Relaxed structures: P63/mmc MoS2(0001) on Fm-3m CaS(100)

9 cells of MoS2(0001) on 5 of CaS(100), with [1-100] along [001]; the film is strained by +3.4% and −0.5% in the plane and −0.2% along its normal. The learned potential PET-MAD placed the film on the substrate, for up to three pairs of terminations. DFT then relaxed up to 6 Å on each side of the interface, with the rest of the substrate held and the rest of the film rigid, and the same atoms of each slab alone.

The interface (35 Ca, 36 Mo and 107 S atoms), relaxed in r2SCAN+rVV10:
178
Lattice="4.0193 4.0193 0 -12.0579 8.0386 0 0 0 56" pbc="T T F"
S -2.006 2.008 7.084
S -6.026 6.027 7.084
S -2.006 6.027 7.084
S -10.045 10.046 7.084
S -6.026 10.046 7.084
Ca -4.016 4.017 7.166
Ca 0.003 4.017 7.166
Ca -12.054 8.036 7.166
Ca -8.035 8.036 7.166
Ca -4.016 8.036 7.166
Ca -2.007 2.009 9.924
Ca -6.027 6.028 9.924
Ca -2.007 6.028 9.924
Ca -10.046 10.047 9.924
Ca -6.027 10.048 9.924
S 0 -0.001 9.959
S -4.019 4.019 9.959
S 0 4.019 9.959
S -8.038 8.038 9.959
S -4.019 8.038 9.959
Ca 0 0 12.782
S -2.01 2.01 12.782
S 2.01 2.01 12.782
Ca -4.019 4.019 12.782
Ca 0 4.019 12.782
S -6.029 6.029 12.782
S -2.01 6.029 12.782
Ca -8.039 8.039 12.782
Ca -4.019 8.039 12.782
S -6.029 10.048 12.782
S 0 0 15.624
Ca -2.01 2.01 15.624
Ca 2.01 2.01 15.624
S -4.019 4.019 15.624
S 0 4.019 15.624
Ca -6.029 6.029 15.624
Ca -2.01 6.029 15.624
S -8.039 8.039 15.624
S -4.019 8.039 15.624
Ca -6.029 10.048 15.624
Ca 0 0 18.466
S -2.01 2.01 18.466
S 2.01 2.01 18.466
Ca -4.019 4.019 18.466
Ca 0 4.019 18.466
S -6.029 6.029 18.466
S -2.01 6.029 18.466
Ca -8.039 8.039 18.466
Ca -4.019 8.039 18.466
S -6.029 10.048 18.466
S 0.002 0.002 21.305
Ca -2.004 2.014 21.314
Ca 2.012 2.012 21.317
S -4.015 4.024 21.304
S 0.005 4.024 21.304
Ca -6.026 6.031 21.317
Ca -2.006 6.034 21.315
S -8.032 8.045 21.304
S -4.017 8.041 21.305
Ca -6.023 10.054 21.313
Ca 0 0.001 24.111
S -1.995 2.021 24.141
Ca -4.014 4.026 24.108
Ca 0.009 4.026 24.106
S -2.001 6.041 24.144
Ca -8.028 8.049 24.105
Ca -4.017 8.039 24.111
S -6.011 10.066 24.137
S 2.011 2.012 24.153
S -6.024 6.031 24.151
S -0.135 2.443 27.343
S 3.006 3.334 27.344
S -5.479 3.771 27.343
S -2.366 4.65 27.347
S 0.746 5.554 27.348
S -7.734 6.009 27.345
S -4.591 6.909 27.343
S -9.95 8.229 27.344
S -6.841 9.118 27.349
Mo 0.315 0.645 28.885
Mo -1.93 2.865 28.891
Mo 1.202 3.767 28.887
Mo -4.154 5.107 28.886
Mo -1.038 5.993 28.89
Mo -9.523 6.438 28.891
Mo -6.393 7.335 28.889
Mo -3.259 8.237 28.885
Mo -8.625 9.569 28.888
S -0.13 2.434 30.428
S 2.999 3.33 30.425
S -5.488 3.775 30.427
S -2.368 4.661 30.431
S 0.756 5.554 30.431
S -7.725 6.003 30.43
S -4.593 6.902 30.425
S -9.957 8.237 30.429
S -6.836 9.125 30.431
S 0.29 0.621 33.52
S -1.943 2.854 33.52
S 1.183 3.747 33.52
S -4.176 5.087 33.52
S -1.05 5.98 33.52
S -9.535 6.426 33.52
S -6.409 7.32 33.52
S -3.283 8.213 33.52
S -8.642 9.553 33.52
Mo -0.15 2.413 35.064
Mo 2.976 3.307 35.064
Mo -5.509 3.753 35.064
Mo -2.383 4.646 35.064
Mo 0.743 5.54 35.064
Mo -7.742 5.986 35.064
Mo -4.616 6.879 35.064
Mo -9.975 8.219 35.064
Mo -6.849 9.112 35.064
S 0.289 0.619 36.61
S -1.944 2.852 36.61
S 1.182 3.746 36.61
S -4.177 5.085 36.61
S -1.05 5.979 36.61
S -9.536 6.425 36.61
S -6.41 7.318 36.61
S -3.283 8.211 36.61
S -8.643 9.551 36.61
S -0.151 2.413 39.711
S 2.975 3.306 39.711
S -5.51 3.753 39.711
S -2.384 4.646 39.711
S 0.742 5.539 39.711
S -7.743 5.986 39.711
S -4.617 6.879 39.711
S -9.976 8.219 39.711
S -6.85 9.112 39.711
Mo 0.29 0.621 41.256
Mo -1.944 2.854 41.256
Mo 1.183 3.747 41.256
Mo -4.176 5.087 41.256
Mo -1.05 5.98 41.256
Mo -9.536 6.426 41.256
Mo -6.409 7.319 41.256
Mo -3.283 8.213 41.256
Mo -8.642 9.552 41.256
S -0.15 2.413 42.8
S 2.977 3.306 42.8
S -5.509 3.753 42.8
S -2.383 4.646 42.8
S 0.744 5.539 42.8
S -7.742 5.986 42.8
S -4.615 6.879 42.8
S -9.975 8.219 42.8
S -6.848 9.112 42.8
S 0.297 0.627 45.85
S -1.936 2.86 45.85
S 1.19 3.753 45.85
S -4.169 5.093 45.85
S -1.043 5.986 45.85
S -9.528 6.433 45.85
S -6.402 7.326 45.85
S -3.276 8.219 45.85
S -8.635 9.559 45.85
Mo -0.143 2.419 47.394
Mo 2.983 3.312 47.394
Mo -5.502 3.758 47.394
Mo -2.376 4.651 47.394
Mo 0.75 5.545 47.394
Mo -7.735 5.991 47.394
Mo -4.609 6.884 47.394
Mo -9.968 8.224 47.394
Mo -6.842 9.117 47.394
S 0.298 0.625 48.939
S -1.935 2.858 48.939
S 1.191 3.752 48.939
S -4.168 5.091 48.939
S -1.042 5.984 48.939
S -9.527 6.431 48.939
S -6.401 7.324 48.939
S -3.275 8.217 48.939
S -8.634 9.557 48.939

The strained slab of P63/mmc MoS2(0001) alone (36 Mo and 72 S atoms), relaxed in r2SCAN+rVV10:
108
Lattice="4.0193 4.0193 0 -12.0579 8.0386 0 0 0 34.56" pbc="T T F"
S -0.115 2.446 6.488
S 3.011 3.339 6.488
S -5.474 3.787 6.488
S -2.348 4.68 6.488
S 0.778 5.572 6.488
S -7.707 6.019 6.488
S -4.581 6.912 6.488
S -9.94 8.252 6.488
S -6.814 9.145 6.488
Mo 0.325 0.653 8.028
Mo -1.908 2.886 8.028
Mo 1.219 3.779 8.028
Mo -4.141 5.119 8.028
Mo -1.015 6.013 8.028
Mo -9.5 6.459 8.028
Mo -6.374 7.352 8.028
Mo -3.248 8.245 8.028
Mo -8.607 9.585 8.028
S -0.114 2.446 9.568
S 3.012 3.34 9.568
S -5.474 3.787 9.568
S -2.347 4.68 9.568
S 0.779 5.573 9.568
S -7.707 6.019 9.569
S -4.581 6.913 9.568
S -9.939 8.252 9.568
S -6.813 9.145 9.568
S 0.326 0.651 12.639
S -1.907 2.884 12.639
S 1.219 3.777 12.639
S -4.14 5.117 12.639
S -1.014 6.01 12.639
S -9.499 6.457 12.639
S -6.373 7.35 12.639
S -3.247 8.243 12.639
S -8.606 9.583 12.639
Mo -0.114 2.444 14.184
Mo 3.012 3.337 14.184
Mo -5.473 3.784 14.184
Mo -2.347 4.677 14.184
Mo 0.779 5.57 14.184
Mo -7.706 6.017 14.184
Mo -4.58 6.91 14.184
Mo -9.939 8.25 14.184
Mo -6.813 9.143 14.184
S 0.325 0.65 15.729
S -1.908 2.883 15.729
S 1.218 3.776 15.729
S -4.141 5.116 15.729
S -1.015 6.009 15.729
S -9.5 6.456 15.729
S -6.374 7.349 15.729
S -3.248 8.242 15.729
S -8.607 9.582 15.729
S -0.115 2.444 18.831
S 3.011 3.337 18.831
S -5.474 3.783 18.831
S -2.348 4.677 18.831
S 0.778 5.57 18.831
S -7.707 6.016 18.831
S -4.581 6.91 18.831
S -9.94 8.249 18.831
S -6.814 9.143 18.831
Mo 0.325 0.651 20.375
Mo -1.908 2.884 20.375
Mo 1.218 3.777 20.375
Mo -4.141 5.117 20.375
Mo -1.015 6.01 20.375
Mo -9.5 6.457 20.375
Mo -6.374 7.35 20.375
Mo -3.247 8.243 20.375
Mo -8.607 9.583 20.375
S -0.114 2.444 21.919
S 3.012 3.337 21.919
S -5.473 3.783 21.919
S -2.347 4.677 21.919
S 0.779 5.57 21.919
S -7.706 6.016 21.919
S -4.58 6.91 21.919
S -9.939 8.249 21.919
S -6.813 9.143 21.919
S 0.332 0.657 24.969
S -1.901 2.89 24.969
S 1.226 3.784 24.969
S -4.133 5.123 24.969
S -1.007 6.016 24.969
S -9.493 6.463 24.969
S -6.366 7.356 24.969
S -3.24 8.249 24.969
S -8.599 9.589 24.969
Mo -0.107 2.449 26.514
Mo 3.019 3.342 26.514
Mo -5.466 3.789 26.514
Mo -2.34 4.682 26.514
Mo 0.786 5.575 26.514
Mo -7.699 6.022 26.514
Mo -4.573 6.915 26.514
Mo -9.932 8.255 26.514
Mo -6.806 9.148 26.514
S 0.333 0.656 28.058
S -1.899 2.889 28.058
S 1.227 3.782 28.058
S -4.132 5.122 28.058
S -1.006 6.015 28.058
S -9.491 6.462 28.058
S -6.365 7.355 28.058
S -3.239 8.248 28.058
S -8.598 9.588 28.058
